Relaxed crystal structures

CsCdF3 (Pm-3m), relaxed in r2SCAN0:
{"group": "Pm-3m", "cell": {"a": 4.455}, "sites": [["Cs", "1a", 0, 0, 0], ["Cd", "1b", 0.5, 0.5, 0.5], ["F", "3c", 0, 0.5, 0.5]]}

CsCaF3 (Pm-3m), relaxed in r2SCAN0:
{"group": "Pm-3m", "cell": {"a": 4.503}, "sites": [["Cs", "1a", 0, 0, 0], ["Ca", "1b", 0.5, 0.5, 0.5], ["F", "3c", 0, 0.5, 0.5]]}

CsMgF3 (Pm-3m), relaxed in r2SCAN0:
{"group": "Pm-3m", "cell": {"a": 4.17}, "sites": [["Cs", "1a", 0, 0, 0], ["Mg", "1b", 0.5, 0.5, 0.5], ["F", "3c", 0, 0.5, 0.5]]}

CsBeF3 (Cmc21), relaxed in r2SCAN0:
{"group": "Cmc2_1", "cell": {"a": 6.022, "b": 12.54, "c": 4.802}, "sites": [["Cs", "4a", 0, 0.3544, 0.25], ["Be", "4a", 0, 0.93, 0.6983], ["F", "4a", 0, 0.0355, 0.8778], ["F", "8b", 0.2101, 0.8684, 0.7521]]}

CsMgF3 (P63/mmc), relaxed in r2SCAN0:
{"group": "P6_3/mmc", "cell": {"a": 6.25, "c": 5.185}, "sites": [["Cs", "2c", "1/3", "2/3", 0.25], ["Mg", "2a", 0, 0, 0], ["F", "6h", 0.8626, 0.7252, 0.25]]}

CsClO3 (R3m), relaxed in r2SCAN0:
{"group": "R3m", "cell": {"a": 6.407, "c": 8.18}, "sites": [["Cs", "3a", 0, 0, 0], ["Cl", "3a", 0, 0, 0.466], ["O", "9b", 0.1228, 0.8772, 0.3976]]}

CsIO3 (R3m), relaxed in r2SCAN0:
{"group": "R3m", "cell": {"a": 6.616, "c": 8.028}, "sites": [["Cs", "3a", 0, 0, 0], ["I", "3a", 0, 0, 0.4842], ["O", "9b", 0.1382, 0.8618, 0.3802]]}

CsBeF3 (Ama2), relaxed in r2SCAN0:
{"group": "Ama2", "cell": {"a": 4.978, "b": 13.406, "c": 5.676}, "sites": [["Cs", "4b", 0.25, 0.8653, 0.406], ["Be", "4b", 0.25, 0.0661, 0.927], ["F", "4a", 0, 0, 0.0038], ["F", "4b", 0.25, 0.1588, 0.0762], ["F", "4b", 0.25, 0.0819, 0.666]]}

CsBaF3 (R3c), relaxed in r2SCAN0:
{"group": "R3c", "cell": {"a": 7.07, "c": 17.105}, "sites": [["Cs", "6a", 0, 0, 0.28], ["Ba", "6a", 0, 0, 0.0165], ["F", "18b", 0.4261, 0.02, 0.2554]]}
